Relaxed structures from a DFT study of interstitial Hf in HfAl (Cmcm)

They can include metastable forms and reference structures, such as a clean host or a free molecule. Learned potentials proposed many of the starting structures, and made any amorphous part.

A periodic cell (Al48Hf49), relaxed in r2SCAN:
97
Lattice="-9.7495 0 8.5434 -9.7495 0 -8.5434 0 -10.8201 -8.5434" pbc="T T T"
Al -8.444 -10.173 -13.928
Al -11.312 -10.066 -13.855
Hf -12.966 -9.069 -11.773
Hf -9.682 -8.957 -11.708
Al -9.678 -6.134 -11.735
Hf -6.499 -9.284 -11.161
Al -14.531 -10.082 -9.66
Hf -11.341 -7.179 -9.664
Al -11.331 -10.058 -9.615
Hf -14.6 -7.176 -9.6
Al -9.72 -4.648 -9.603
Hf -9.765 -1.777 -9.635
Al -8.387 -10.137 -9.475
Al -4.61 -10.136 -9.475
Hf -8.148 -7.215 -9.491
Hf -4.849 -7.215 -9.491
Hf -16.248 -9.148 -7.7
Hf -12.959 -9.004 -7.555
Hf -6.499 -9.125 -7.506
Al -16.248 -6.199 -7.517
Al -9.793 -6.16 -7.454
Al -3.204 -6.16 -7.454
Al -12.844 -6.13 -7.525
Hf -11.34 -3.604 -7.504
Al -8.169 -0.778 -7.513
Al -11.342 -0.742 -7.463
Hf -9.809 -9.042 -7.367
Hf -3.188 -9.042 -7.367
Al -6.499 -6.167 -7.425
Hf -8.125 -3.646 -7.441
Hf -18.073 -7.026 -5.487
Hf -14.423 -7.026 -5.487
Al -14.303 -10.173 -5.385
Al -16.248 -4.663 -5.395
Al -12.898 -4.609 -5.356
Al -11.435 -10.066 -5.312
Al -8.101 -10.061 -5.323
Al -4.896 -10.061 -5.323
Hf -11.37 -7.172 -5.287
Hf -8.127 -7.175 -5.329
Hf -4.87 -7.175 -5.329
Hf -1.627 -7.173 -5.287
Al -9.769 -4.667 -5.325
Al -3.228 -4.668 -5.325
Al -6.499 -4.625 -5.316
Hf -9.751 -1.834 -5.329
Hf -12.967 -1.748 -5.316
Hf -6.499 -1.696 -5.338
Al -16.248 -8.783 -5.107
Hf -17.85 -3.668 -3.252
Hf -14.646 -3.668 -3.253
Hf -9.78 -9.069 -3.23
Hf -6.499 -9.068 -3.165
Hf -13.064 -8.957 -3.165
Hf -16.248 -6.389 -3.241
Al -9.723 -6.178 -3.198
Al -6.498 -6.168 -3.19
Al -3.275 -6.178 -3.198
Al -13.069 -6.134 -3.192
Hf -11.37 -3.659 -3.175
Hf -1.627 -3.659 -3.175
Hf -8.131 -3.641 -3.199
Hf -4.866 -3.641 -3.199
Al -14.634 -0.778 -3.213
Al -11.33 -0.76 -3.192
Al -8.183 -0.772 -3.155
Al -4.814 -0.772 -3.155
Al -11.416 -10.058 -1.072
Al -8.216 -10.082 -1.116
Hf -11.406 -7.179 -1.121
Hf -8.146 -7.176 -1.056
Al -16.248 -4.658 -1.05
Al -9.756 -4.664 -1.08
Al -3.241 -4.664 -1.08
Al -13.027 -4.648 -1.059
Al -6.498 -4.621 -1.065
Hf -12.982 -1.777 -1.092
Hf -9.786 -1.826 -1.036
Hf -3.211 -1.826 -1.036
Hf -16.248 -1.729 -1.045
Hf -6.499 -1.69 -1.04
Hf -9.787 -9.005 0.988
Al -9.903 -6.13 1.018
Hf -11.406 -3.604 1.039
Al -14.578 -0.778 1.03
Hf -8.156 -3.686 1.074
Hf -4.841 -3.686 1.074
Hf -14.622 -3.646 1.102
Al -8.169 -0.803 1.117
Al -4.828 -0.803 1.117
Al -11.404 -0.742 1.081
Al -9.849 -4.609 3.187
Hf -12.995 -1.834 3.215
Hf -6.498 -1.771 3.181
Hf -9.78 -1.748 3.227
Al -8.113 -0.778 5.33
Al -11.416 -0.76 5.352

A periodic cell (Al48Hf49), relaxed in r2SCAN:
97
Lattice="-9.7495 0 8.5434 -9.7495 0 -8.5434 0 -10.8201 -8.5434" pbc="T T T"
Al -11.381 -10.062 -13.867
Al -8.164 -10.105 -13.894
Hf -6.512 -9.118 -11.757
Al -9.634 -6.154 -11.761
Hf -13.005 -9.06 -11.728
Hf -9.725 -9.03 -11.746
Hf -11.318 -7.175 -9.696
Al -8.137 -10.076 -9.599
Al -4.87 -10.057 -9.598
Al -14.621 -10.029 -9.591
Al -11.338 -10.044 -9.603
Hf -8.119 -7.21 -9.579
Hf -14.619 -7.139 -9.591
Al -9.698 -4.666 -9.619
Hf -9.761 -1.764 -9.63
Hf -4.853 -7.111 -9.508
Al -6.706 -4.694 -9.465
Al -16.335 -6.185 -7.573
Al -12.854 -6.187 -7.563
Hf -11.292 -3.57 -7.627
Hf -16.276 -9.069 -7.494
Hf -12.979 -9.055 -7.476
Hf -3.256 -9.068 -7.456
Al -9.77 -6.168 -7.471
Al -8.199 -0.755 -7.46
Al -11.385 -0.738 -7.471
Hf -6.501 -9.079 -7.439
Hf -9.74 -9.044 -7.447
Al -6.532 -6.189 -7.405
Al -3.178 -6.194 -7.422
Hf -8.178 -3.625 -7.384
Hf -14.578 -7.11 -5.535
Al -16.864 -4.721 -5.55
Al -12.445 -4.728 -5.495
Al -14.618 -10.044 -5.355
Hf -17.92 -7.283 -5.396
Al -11.395 -10.077 -5.316
Al -8.117 -10.068 -5.322
Al -4.87 -10.105 -5.323
Hf -11.358 -7.251 -5.296
Hf -8.135 -7.18 -5.319
Hf -4.873 -7.198 -5.342
Hf -1.596 -7.171 -5.287
Al -9.738 -4.666 -5.329
Al -3.251 -4.654 -5.326
Al -6.48 -4.639 -5.323
Hf -13.016 -1.803 -5.344
Hf -9.783 -1.788 -5.318
Hf -6.513 -1.748 -5.338
Al -14.667 -4.089 -4.971
Hf -16.134 -6.149 -3.262
Hf -9.755 -9.06 -3.201
Hf -6.493 -9.061 -3.187
Hf -13.068 -8.954 -3.212
Al -9.747 -6.17 -3.212
Al -6.489 -6.179 -3.215
Al -3.278 -6.182 -3.216
Al -13.104 -6.057 -3.235
Hf -8.151 -3.657 -3.211
Hf -1.59 -3.677 -3.211
Hf -11.4 -3.601 -3.154
Hf -4.865 -3.639 -3.198
Al -14.629 -0.775 -3.159
Al -8.154 -0.77 -3.206
Al -11.398 -0.747 -3.191
Al -4.847 -0.742 -3.212
Hf -17.849 -3.576 -3.135
Hf -14.608 -3.543 -2.508
Al -11.426 -10.06 -1.087
Al -8.151 -10.052 -1.061
Hf -11.392 -7.206 -1.121
Hf -8.161 -7.184 -1.113
Al -9.826 -4.671 -1.093
Al -6.537 -4.659 -1.127
Al -3.187 -4.668 -1.122
Hf -9.751 -1.772 -1.079
Hf -6.508 -1.764 -1.09
Hf -3.247 -1.785 -1.068
Hf -16.296 -1.716 -0.968
Hf -12.947 -1.719 -0.978
Al -12.757 -4.696 -0.947
Hf -4.861 -3.73 0.915
Hf -8.219 -3.586 0.875
Al -9.785 -6.167 1.047
Hf -14.61 -3.678 1.05
Hf -9.783 -9.049 1.052
Hf -11.327 -3.596 1.144
Al -4.875 -0.798 1.06
Al -14.621 -0.75 1.096
Al -11.312 -0.734 1.095
Al -8.132 -0.749 1.075
Al -9.793 -4.658 3.198
Hf -12.992 -1.773 3.186
Hf -9.722 -1.778 3.235
Hf -6.5 -1.775 3.186
Al -11.406 -0.765 5.336
Al -8.089 -0.745 5.356

A periodic cell (Al48Hf49), relaxed in r2SCAN:
97
Lattice="-9.7495 0 8.5434 -9.7495 0 -8.5434 0 -10.8201 -8.5434" pbc="T T T"
Hf -9.756 -10.046 -13.882
Al -12.286 -9.928 -13.884
Al -7.225 -9.934 -13.884
Al -9.747 -6.106 -11.723
Hf -13.023 -8.997 -11.541
Hf -6.472 -8.998 -11.545
Hf -9.747 -8.913 -11.414
Al -14.623 -10.102 -9.611
Al -11.391 -10.099 -9.55
Al -8.103 -10.099 -9.551
Al -4.874 -10.102 -9.613
Hf -14.622 -7.168 -9.611
Hf -11.38 -7.162 -9.564
Hf -8.114 -7.163 -9.564
Hf -4.873 -7.168 -9.613
Al -9.747 -4.63 -9.579
Hf -9.748 -1.757 -9.637
Hf -16.221 -8.998 -7.679
Hf -3.273 -8.998 -7.684
Hf -9.747 -9.078 -7.458
Hf -12.999 -9.048 -7.498
Hf -6.497 -9.048 -7.5
Al -16.282 -6.156 -7.487
Al -13.036 -6.172 -7.457
Al -9.747 -6.193 -7.466
Al -6.457 -6.172 -7.458
Al -3.213 -6.156 -7.487
Hf -11.381 -3.649 -7.456
Hf -8.113 -3.649 -7.456
Al -11.298 -0.694 -7.416
Al -8.198 -0.695 -7.416
Al -14.451 -10.062 -5.34
Al -11.374 -10.068 -5.34
Al -8.121 -10.068 -5.34
Al -5.052 -10.063 -5.34
Hf -17.928 -7.194 -5.34
Hf -14.693 -7.21 -5.34
Hf -11.389 -7.185 -5.34
Hf -8.106 -7.185 -5.34
Hf -4.801 -7.212 -5.34
Hf -1.567 -7.193 -5.34
Al -9.748 -4.763 -5.34
Al -16.288 -4.671 -5.34
Al -13.032 -4.669 -5.34
Al -6.461 -4.67 -5.34
Al -3.208 -4.671 -5.34
Hf -9.747 -2.042 -5.339
Hf -12.987 -1.815 -5.34
Hf -6.507 -1.816 -5.34
Al -11.3 -0.694 -3.264
Al -8.197 -0.695 -3.264
Hf -9.747 -9.078 -3.223
Hf -12.999 -9.048 -3.182
Hf -6.497 -9.048 -3.18
Al -16.283 -6.155 -3.193
Al -13.036 -6.172 -3.223
Al -9.747 -6.193 -3.214
Al -6.458 -6.172 -3.222
Al -3.213 -6.155 -3.193
Hf -17.879 -3.634 -3.184
Hf -14.641 -3.643 -3.212
Hf -11.382 -3.649 -3.224
Hf -8.113 -3.649 -3.224
Hf -4.854 -3.643 -3.212
Hf -1.616 -3.635 -3.184
Al -14.639 -0.761 -3.212
Al -4.856 -0.761 -3.212
Al -11.39 -10.099 -1.13
Al -8.104 -10.099 -1.129
Hf -11.38 -7.162 -1.116
Hf -8.115 -7.163 -1.116
Al -16.245 -4.632 -1.053
Al -13 -4.632 -1.084
Al -9.748 -4.63 -1.101
Al -6.495 -4.633 -1.084
Al -3.25 -4.632 -1.052
Hf -12.981 -1.751 -1.107
Hf -6.514 -1.752 -1.107
Hf -16.264 -1.751 -1.029
Hf -9.748 -1.757 -1.044
Hf -3.231 -1.751 -1.029
Hf -9.747 -8.914 0.736
Al -9.747 -6.106 1.043
Hf -11.365 -3.635 1.047
Hf -8.13 -3.634 1.047
Hf -14.604 -3.643 1.075
Hf -4.891 -3.643 1.075
Al -14.605 -0.761 1.075
Al -11.389 -0.775 1.084
Al -8.107 -0.775 1.083
Al -4.89 -0.761 1.075
Al -9.748 -4.646 3.203
Hf -12.99 -1.79 3.203
Hf -9.748 -1.755 3.203
Hf -6.505 -1.792 3.203
Al -11.389 -0.775 5.323
Al -8.107 -0.775 5.323

A periodic cell (Al48Hf49), relaxed in r2SCAN:
97
Lattice="-9.7495 0 8.5434 -9.7495 0 -8.5434 0 -10.8201 -8.5434" pbc="T T T"
Al -11.597 -10.174 -13.884
Hf -7.761 -10.036 -13.884
Al -9.839 -8.573 -13.884
Al -9.786 -6.253 -11.763
Hf -12.979 -8.98 -11.731
Hf -6.455 -8.97 -11.601
Hf -9.723 -9.162 -11.396
Al -14.582 -10.063 -9.64
Al -4.832 -10.063 -9.584
Hf -14.631 -7.184 -9.61
Hf -11.408 -7.174 -9.581
Hf -8.122 -7.16 -9.583
Hf -4.881 -7.184 -9.615
Al -9.777 -4.638 -9.64
Hf -9.754 -1.725 -9.644
Al -11.515 -10.087 -9.544
Al -7.992 -10.089 -9.503
Hf -16.204 -8.97 -7.623
Al -8.088 -0.782 -7.556
Hf -9.761 -9.059 -7.507
Hf -3.229 -8.98 -7.494
Al -13.03 -6.166 -7.464
Al -9.764 -6.156 -7.474
Al -6.497 -6.168 -7.481
Al -16.174 -6.103 -7.506
Al -3.366 -6.113 -7.516
Hf -8.134 -3.668 -7.503
Hf -11.374 -3.636 -7.469
Al -11.404 -0.766 -7.529
Hf -13.021 -9.055 -7.434
Hf -6.459 -9.065 -7.413
Al -14.626 -10.069 -5.341
Al -11.332 -10.056 -5.341
Al -4.817 -10.057 -5.341
Al -8.167 -10.043 -5.34
Hf -14.669 -7.217 -5.341
Hf -11.374 -7.171 -5.341
Hf -8.139 -7.156 -5.34
Hf -4.902 -7.175 -5.341
Hf -17.694 -6.926 -5.34
Hf -1.903 -6.898 -5.341
Al -13.024 -4.658 -5.341
Al -6.507 -4.672 -5.34
Al -16.128 -4.581 -5.341
Al -9.744 -4.618 -5.34
Al -3.419 -4.564 -5.34
Hf -6.491 -1.863 -5.341
Hf -12.98 -1.802 -5.341
Hf -9.724 -1.696 -5.34
Hf -6.459 -9.065 -3.268
Hf -1.658 -3.676 -3.258
Hf -13.021 -9.055 -3.247
Hf -9.761 -9.059 -3.174
Al -13.03 -6.166 -3.217
Al -9.764 -6.156 -3.207
Al -6.496 -6.168 -3.2
Al -16.174 -6.103 -3.175
Al -3.366 -6.113 -3.166
Hf -17.874 -3.676 -3.246
Hf -8.134 -3.668 -3.178
Hf -14.6 -3.607 -3.17
Hf -11.374 -3.636 -3.212
Hf -4.921 -3.604 -3.154
Al -11.404 -0.766 -3.152
Al -14.563 -0.74 -3.219
Al -4.93 -0.734 -3.207
Al -8.088 -0.782 -3.125
Al -7.991 -10.089 -1.178
Al -11.515 -10.087 -1.137
Hf -11.408 -7.174 -1.1
Hf -8.122 -7.16 -1.098
Al -16.273 -4.641 -1.073
Al -12.982 -4.643 -1.079
Al -6.524 -4.641 -1.064
Al -3.233 -4.643 -1.059
Hf -16.222 -1.778 -1.138
Hf -3.271 -1.788 -1.1
Al -9.777 -4.638 -1.041
Hf -13.02 -1.788 -1.038
Hf -6.472 -1.778 -0.999
Hf -9.754 -1.725 -1.037
Hf -9.723 -9.162 0.714
Hf -14.671 -3.604 1.016
Hf -4.85 -3.607 1.033
Al -9.786 -6.253 1.082
Hf -11.407 -3.676 1.12
Hf -8.125 -3.676 1.108
Al -11.388 -0.776 1.09
Al -8.127 -0.779 1.11
Al -14.679 -0.734 1.069
Al -4.813 -0.74 1.081
Al -9.771 -4.651 3.203
Hf -9.762 -1.788 3.203
Hf -13.025 -1.727 3.203
Hf -6.467 -1.721 3.203
Al -11.388 -0.776 5.315
Al -8.127 -0.779 5.296

A periodic cell (Al48Hf49), relaxed in r2SCAN:
97
Lattice="-9.7495 0 8.5434 -9.7495 0 -8.5434 0 -10.8201 -8.5434" pbc="T T T"
Al -11.421 -10.072 -13.813
Al -8.131 -10.051 -13.821
Hf -9.772 -9.059 -11.696
Hf -6.49 -9.059 -11.696
Hf -13.078 -9.032 -11.696
Al -9.759 -6.176 -11.696
Al -11.421 -10.072 -9.578
Al -8.131 -10.051 -9.57
Al -4.842 -10.073 -9.579
Hf -8.132 -7.166 -9.578
Al -9.772 -4.649 -9.575
Al -14.665 -10.088 -9.548
Hf -11.382 -7.197 -9.535
Hf -4.879 -7.196 -9.538
Hf -9.748 -1.79 -9.54
Hf -14.605 -7.246 -9.351
Hf -9.764 -9.081 -7.471
Hf -6.498 -9.082 -7.473
Al -9.775 -6.145 -7.484
Al -6.488 -6.145 -7.486
Hf -16.248 -9.082 -7.375
Hf -13.005 -9.076 -7.423
Hf -3.255 -9.076 -7.425
Al -16.238 -6.145 -7.362
Al -13.004 -6.142 -7.423
Al -3.254 -6.142 -7.425
Hf -11.364 -3.672 -7.385
Hf -8.131 -3.667 -7.449
Al -11.383 -0.792 -7.408
Al -8.131 -0.794 -7.392
Hf -8.131 -7.331 -5.621
Hf -11.406 -7.246 -5.49
Hf -4.855 -7.246 -5.497
Al -14.591 -10.072 -5.269
Al -11.345 -10.089 -5.299
Al -8.131 -10.138 -5.313
Al -4.916 -10.088 -5.3
Hf -17.881 -7.166 -5.269
Hf -14.628 -7.196 -5.31
Hf -1.632 -7.197 -5.313
Al -13.023 -4.662 -5.28
Al -3.24 -4.663 -5.28
Al -16.239 -4.649 -5.272
Hf -13.024 -1.781 -5.281
Hf -9.765 -1.775 -5.268
Hf -6.497 -1.775 -5.269
Al -9.681 -4.729 -5.228
Al -6.579 -4.731 -5.228
Hf -9.699 -9.051 -3.152
Hf -6.562 -9.051 -3.152
Hf -12.935 -9.034 -3.152
Al -10.654 -6.309 -3.152
Al -5.593 -6.319 -3.152
Al -16.253 -6.176 -3.152
Al -13.177 -6.182 -3.152
Hf -8.122 -6.197 -3.153
Al -3.076 -6.182 -3.152
Hf -17.881 -3.669 -3.152
Hf -14.637 -3.633 -3.152
Hf -11.372 -3.607 -3.152
Hf -4.892 -3.611 -3.152
Hf -1.624 -3.632 -3.152
Hf -8.131 -3.382 -3.152
Al -14.671 -0.753 -3.152
Al -11.417 -0.754 -3.152
Al -4.846 -0.756 -3.152
Al -8.13 -0.661 -3.152
Al -9.681 -4.729 -1.076
Al -6.579 -4.731 -1.076
Al -11.345 -10.089 -1.005
Al -8.131 -10.138 -0.991
Al -13.023 -4.662 -1.024
Al -3.239 -4.663 -1.024
Al -16.239 -4.649 -1.033
Hf -16.262 -1.789 -0.996
Hf -13.024 -1.781 -1.024
Hf -9.765 -1.775 -1.037
Hf -6.497 -1.775 -1.036
Hf -3.237 -1.781 -1.024
Hf -11.406 -7.246 -0.814
Hf -8.131 -7.331 -0.684
Hf -11.364 -3.672 1.08
Hf -8.131 -3.667 1.145
Hf -4.898 -3.674 1.08
Al -14.627 -0.792 1.135
Al -11.383 -0.791 1.104
Al -8.131 -0.794 1.087
Al -4.878 -0.792 1.104
Hf -9.764 -9.081 1.167
Al -9.775 -6.145 1.18
Hf -14.647 -3.673 1.159
Hf -9.748 -1.79 3.235
Hf -6.513 -1.79 3.235
Al -9.772 -4.649 3.271
Hf -12.987 -1.781 3.263
Al -11.339 -0.753 5.391
Al -8.13 -0.778 5.391

A periodic cell (Al48Hf49), relaxed in r2SCAN:
97
Lattice="-9.7495 0 8.5434 -9.7495 0 -8.5434 0 -10.8201 -8.5434" pbc="T T T"
Al -11.573 -10.059 -13.889
Al -9.054 -9.926 -13.889
Hf -13.021 -9.045 -11.729
Al -9.738 -6.152 -11.742
Hf -9.798 -8.994 -11.548
Hf -6.523 -8.91 -11.421
Al -14.629 -10.096 -9.679
Hf -14.64 -7.159 -9.665
Al -11.397 -10.099 -9.617
Al -8.166 -10.096 -9.556
Al -4.88 -10.096 -9.556
Hf -11.398 -7.165 -9.618
Hf -8.156 -7.159 -9.569
Hf -4.891 -7.159 -9.57
Al -9.775 -4.629 -9.602
Hf -9.756 -1.748 -9.579
Hf -16.272 -8.91 -7.814
Hf -12.997 -8.995 -7.687
Hf -6.523 -9.075 -7.463
Hf -9.774 -9.046 -7.504
Hf -3.271 -9.045 -7.506
Al -13.057 -6.153 -7.493
Al -9.813 -6.169 -7.463
Al -6.523 -6.19 -7.472
Al -3.234 -6.169 -7.463
Al -16.272 -6.103 -7.507
Hf -11.416 -3.64 -7.475
Hf -8.157 -3.646 -7.462
Al -11.414 -0.758 -7.474
Al -8.074 -0.692 -7.422
Al -11.223 -10.059 -5.346
Al -8.15 -10.065 -5.346
Al -4.895 -10.065 -5.346
Hf -16.274 -10.044 -5.345
Al -13.744 -9.926 -5.347
Hf -17.842 -7.189 -5.346
Hf -14.703 -7.189 -5.346
Hf -11.468 -7.208 -5.346
Hf -8.164 -7.183 -5.346
Hf -4.882 -7.182 -5.346
Hf -1.577 -7.208 -5.346
Al -6.523 -4.76 -5.346
Al -13.062 -4.668 -5.346
Al -9.808 -4.666 -5.346
Al -3.238 -4.665 -5.346
Al -16.273 -4.643 -5.346
Hf -6.524 -2.04 -5.345
Hf -13.029 -1.788 -5.346
Hf -9.762 -1.812 -5.346
Al -8.075 -0.692 -3.269
Al -4.973 -0.692 -3.269
Hf -6.522 -9.075 -3.229
Hf -9.774 -9.046 -3.187
Al -13.058 -6.153 -3.199
Al -9.812 -6.169 -3.228
Al -6.523 -6.19 -3.22
Al -3.234 -6.169 -3.228
Al -16.273 -6.103 -3.185
Hf -17.89 -3.631 -3.19
Hf -14.654 -3.632 -3.19
Hf -11.416 -3.64 -3.217
Hf -8.157 -3.646 -3.229
Hf -4.889 -3.646 -3.23
Hf -1.63 -3.64 -3.217
Al -14.631 -0.772 -3.226
Al -11.414 -0.758 -3.218
Hf -12.998 -8.995 -3.005
Al -11.398 -10.099 -1.074
Al -8.165 -10.096 -1.135
Hf -11.398 -7.165 -1.074
Hf -8.155 -7.159 -1.122
Al -13.021 -4.629 -1.059
Al -9.775 -4.629 -1.09
Al -6.523 -4.627 -1.106
Al -3.271 -4.629 -1.09
Hf -16.272 -1.754 -1.1
Hf -9.756 -1.748 -1.112
Hf -3.29 -1.748 -1.114
Al -16.273 -4.627 -1.042
Hf -6.523 -1.754 -1.048
Hf -13.04 -1.748 -1.035
Hf -9.798 -8.995 0.855
Hf -8.141 -3.632 1.042
Hf -4.905 -3.632 1.042
Al -9.738 -6.152 1.05
Hf -14.639 -3.646 1.082
Hf -11.38 -3.64 1.069
Al -11.382 -0.758 1.07
Al -8.164 -0.773 1.078
Al -4.881 -0.773 1.077
Al -14.722 -0.692 1.122
Al -9.733 -4.668 3.197
Hf -13.034 -1.811 3.198
Hf -9.766 -1.788 3.197
Hf -6.522 -1.752 3.197
Al -11.381 -0.758 5.325
Al -8.164 -0.772 5.317
